Relaxed structures from a DFT study of aniline adsorbed on bare In0.5Ga0.5As(110)

They can include metastable forms and reference structures, such as a clean host or a free molecule. Learned potentials proposed many of the starting structures, and made any amorphous part.

A slab (As30C6Ga15H7In15N), relaxed in r2SCAN+rVV10 with the first 24 atoms held:
74
Lattice="10.1604 0 0 -0.0606 14.3474 0 0 0 30" pbc="T T F"
As 9.29 2.441 5
As 2.495 7.223 5.001
As 5.863 12.005 5.002
As 2.868 0.101 5.187
As 6.235 4.884 5.186
As 9.6 9.665 5.185
In 0.324 0.246 5.726
In 3.692 5.027 5.726
In 7.057 9.808 5.729
Ga 7.025 2.679 5.833
Ga 0.23 7.46 5.834
Ga 3.598 12.243 5.835
As 5.894 1.146 7.337
In 0.028 3.471 7.277
As 9.26 5.927 7.338
In 3.393 8.253 7.279
As 2.467 10.711 7.339
In 6.761 13.036 7.279
Ga 3.418 1.101 7.382
Ga 6.785 5.884 7.382
Ga -0.008 10.668 7.379
As 2.648 3.445 7.492
As 6.013 8.226 7.495
As 9.381 13.01 7.493
As 5.935 4.768 9.442
As 9.283 9.561 9.435
As 2.496 14.332 9.442
In 6.854 2.313 9.48
As 9.475 2.269 9.52
Ga 3.455 4.684 9.484
As 2.671 7.046 9.531
In 0.044 7.106 9.482
Ga 6.803 9.459 9.488
As 6.046 11.825 9.531
In 3.421 11.88 9.48
Ga 0.008 14.249 9.505
As 2.547 3.52 11.467
As 5.899 8.261 11.47
As 9.275 13.127 11.541
As 6.098 1.031 11.613
Ga 0.081 3.472 11.55
As 9.431 5.813 11.621
Ga 3.434 8.221 11.586
As 2.609 10.558 11.599
Ga 6.797 13.036 11.566
In 3.474 1.065 11.683
In 6.802 5.79 11.738
In -0.011 10.654 11.688
Ga 0.335 7.379 13.133
Ga 3.633 12.14 13.097
In 7.036 9.776 13.224
In 3.672 5.015 13.262
In 0.297 0.313 13.35
Ga 7.118 2.42 13.369
As 9.53 2.696 13.737
As 5.967 12.098 13.716
As 2.678 7.374 13.783
As 6.13 4.595 14.006
As 9.503 9.44 13.969
As 2.739 14.208 13.963
H 6.268 0.231 14.688
H 8.104 13.232 14.95
N 6.673 1.087 15.079
H 5.949 1.565 15.607
C 8.486 13.97 15.648
C 7.817 0.789 15.885
H 0.055 12.82 16.178
C 9.666 13.738 16.352
C 8.265 1.714 16.818
H 7.71 2.632 16.978
C 0.023 0.322 17.279
C 9.445 1.475 17.512
H 0.946 0.146 17.816
H 9.793 2.206 18.23

A slab (As30C6Ga15H7In15N), relaxed in r2SCAN+rVV10 with the first 24 atoms held:
74
Lattice="10.1604 0 0 -0.0606 14.3474 0 0 0 30" pbc="T T F"
As 9.29 2.441 5
As 2.495 7.223 5.001
As 5.863 12.005 5.002
As 2.868 0.101 5.187
As 6.235 4.884 5.186
As 9.6 9.665 5.185
In 0.324 0.246 5.726
In 3.692 5.027 5.726
In 7.057 9.808 5.729
Ga 7.025 2.679 5.833
Ga 0.23 7.46 5.834
Ga 3.598 12.243 5.835
As 5.894 1.146 7.337
In 0.028 3.471 7.277
As 9.26 5.927 7.338
In 3.393 8.253 7.279
As 2.467 10.711 7.339
In 6.761 13.036 7.279
Ga 3.418 1.101 7.382
Ga 6.785 5.884 7.382
Ga -0.008 10.668 7.379
As 2.648 3.445 7.492
As 6.013 8.226 7.495
As 9.381 13.01 7.493
As 5.915 4.777 9.436
As 9.291 9.55 9.44
As 2.509 14.332 9.443
In 6.838 2.322 9.481
As 9.466 2.261 9.528
Ga 3.435 4.676 9.487
As 2.679 7.042 9.531
In 0.054 7.097 9.478
Ga 6.803 9.466 9.506
As 6.049 11.834 9.522
In 3.428 11.876 9.484
Ga 0.03 14.247 9.484
As 2.532 3.475 11.469
As 5.908 8.344 11.54
As 9.284 13.084 11.468
As 6.066 1.03 11.622
Ga 0.067 3.436 11.584
As 9.399 5.771 11.593
Ga 3.429 8.252 11.567
As 2.675 10.596 11.621
Ga 6.818 13.037 11.552
In 3.437 1.005 11.739
In 6.779 5.871 11.688
In 0.051 10.628 11.683
Ga 7.129 2.597 13.133
Ga 0.259 7.353 13.09
In 3.667 4.99 13.223
In 0.308 0.231 13.263
In 7.03 9.872 13.353
Ga 3.701 11.986 13.376
As 2.59 7.309 13.713
As 6.113 12.26 13.74
As 9.473 2.591 13.783
As 6.134 4.657 13.969
As 9.534 9.421 13.958
As 2.706 14.159 14.009
H 2.829 9.81 14.709
H 4.713 8.422 14.864
N 3.274 10.648 15.098
C 5.126 9.127 15.577
H 2.582 11.145 15.652
C 4.429 10.302 15.867
H 6.832 7.914 16.037
C 6.312 8.841 16.25
C 4.919 11.184 16.82
H 4.391 12.109 17.022
C 6.811 9.73 17.198
C 6.107 10.892 17.482
H 7.739 9.513 17.711
H 6.488 11.591 18.216

A slab (As30C6Ga15H7In15N), relaxed in r2SCAN+rVV10 with the first 24 atoms held:
74
Lattice="10.1604 0 0 -0.0606 14.3474 0 0 0 30" pbc="T T F"
As 9.29 2.441 5
As 2.495 7.223 5.001
As 5.863 12.005 5.002
As 2.868 0.101 5.187
As 6.235 4.884 5.186
As 9.6 9.665 5.185
In 0.324 0.246 5.726
In 3.692 5.027 5.726
In 7.057 9.808 5.729
Ga 7.025 2.679 5.833
Ga 0.23 7.46 5.834
Ga 3.598 12.243 5.835
As 5.894 1.146 7.337
In 0.028 3.471 7.277
As 9.26 5.927 7.338
In 3.393 8.253 7.279
As 2.467 10.711 7.339
In 6.761 13.036 7.279
Ga 3.418 1.101 7.382
Ga 6.785 5.884 7.382
Ga -0.008 10.668 7.379
As 2.648 3.445 7.492
As 6.013 8.226 7.495
As 9.381 13.01 7.493
As 9.302 9.535 9.431
As 2.495 14.335 9.433
In 6.84 2.317 9.483
As 9.463 2.273 9.529
Ga 3.445 4.695 9.487
As 5.931 4.776 9.451
In 0.047 7.069 9.507
As 2.674 7.055 9.528
Ga 6.821 9.464 9.486
As 6.042 11.829 9.531
In 3.417 11.881 9.481
Ga 0.013 14.259 9.477
As 9.259 13.056 11.445
As 2.543 3.548 11.478
As 5.915 8.297 11.473
As 6.058 1.014 11.624
Ga 0.082 3.463 11.57
Ga 3.451 8.241 11.572
As 2.651 10.592 11.624
Ga 6.795 13.018 11.583
In 3.432 1.089 11.677
In 6.803 5.832 11.732
As 9.443 5.808 11.683
In 0.023 10.607 11.689
Ga 7.079 2.598 13.147
Ga 3.705 12.169 13.132
In 0.301 0.2 13.204
Ga 0.381 7.389 13.198
In 7.039 9.82 13.237
In 3.547 4.969 13.418
As 9.442 2.526 13.729
As 2.737 7.434 13.755
As 6.047 12.169 13.783
As 6.104 4.635 13.995
As 9.508 9.45 13.982
As 2.706 14.227 13.958
H 1.522 3.441 14.813
N 2.273 3.997 15.23
H 9.951 4.96 15.169
H 2.895 3.369 15.731
C 0.437 5.474 15.874
C 1.742 5.026 16.069
H 9.107 6.893 16.46
C 10.125 6.553 16.612
C 2.566 5.652 16.996
H 3.589 5.312 17.127
C 0.786 7.189 17.535
C 2.083 6.729 17.727
H 0.42 8.037 18.098
H 2.733 7.219 18.442

A slab (As30C6Ga15H7In15N), relaxed in r2SCAN+rVV10 with the first 24 atoms held:
74
Lattice="10.1604 0 0 -0.0606 14.3474 0 0 0 30" pbc="T T F"
As 9.29 2.441 5
As 2.495 7.223 5.001
As 5.863 12.005 5.002
As 2.868 0.101 5.187
As 6.235 4.884 5.186
As 9.6 9.665 5.185
In 0.324 0.246 5.726
In 3.692 5.027 5.726
In 7.057 9.808 5.729
Ga 7.025 2.679 5.833
Ga 0.23 7.46 5.834
Ga 3.598 12.243 5.835
As 5.894 1.146 7.337
In 0.028 3.471 7.277
As 9.26 5.927 7.338
In 3.393 8.253 7.279
As 2.467 10.711 7.339
In 6.761 13.036 7.279
Ga 3.418 1.101 7.382
Ga 6.785 5.884 7.382
Ga -0.008 10.668 7.379
As 2.648 3.445 7.492
As 6.013 8.226 7.495
As 9.381 13.01 7.493
As 5.933 4.77 9.442
As 9.282 9.563 9.436
As 2.494 14.333 9.442
In 6.852 2.315 9.48
As 9.473 2.27 9.52
Ga 3.453 4.685 9.484
As 2.67 7.047 9.531
In 0.042 7.107 9.482
Ga 6.802 9.461 9.488
As 6.045 11.827 9.531
In 3.42 11.881 9.48
Ga 0.006 14.25 9.505
As 2.544 3.523 11.467
As 5.896 8.266 11.47
As 9.272 13.129 11.541
As 6.094 1.034 11.612
Ga 0.078 3.474 11.551
As 9.428 5.815 11.621
Ga 3.431 8.225 11.586
As 2.608 10.562 11.601
Ga 6.795 13.04 11.566
In 3.47 1.067 11.683
In 6.799 5.795 11.736
In -0.013 10.657 11.689
Ga 0.331 7.382 13.132
Ga 3.633 12.145 13.1
In 7.034 9.78 13.225
In 0.294 0.318 13.348
In 3.668 5.02 13.261
Ga 7.11 2.427 13.368
As 9.524 2.699 13.737
As 5.968 12.104 13.719
As 2.674 7.378 13.783
As 6.127 4.603 14.004
As 9.5 9.442 13.97
As 2.735 14.212 13.964
H 6.255 0.244 14.689
H 8.095 13.259 14.983
N 6.651 1.105 15.079
H 5.917 1.583 15.595
C 8.466 14.005 15.678
C 7.789 0.822 15.898
H 0.039 12.873 16.232
C 9.642 13.788 16.394
C 8.222 1.758 16.826
H 7.659 2.674 16.972
C 10.146 0.383 17.316
C 9.398 1.533 17.532
H 0.905 0.218 17.862
H 9.736 2.273 18.247
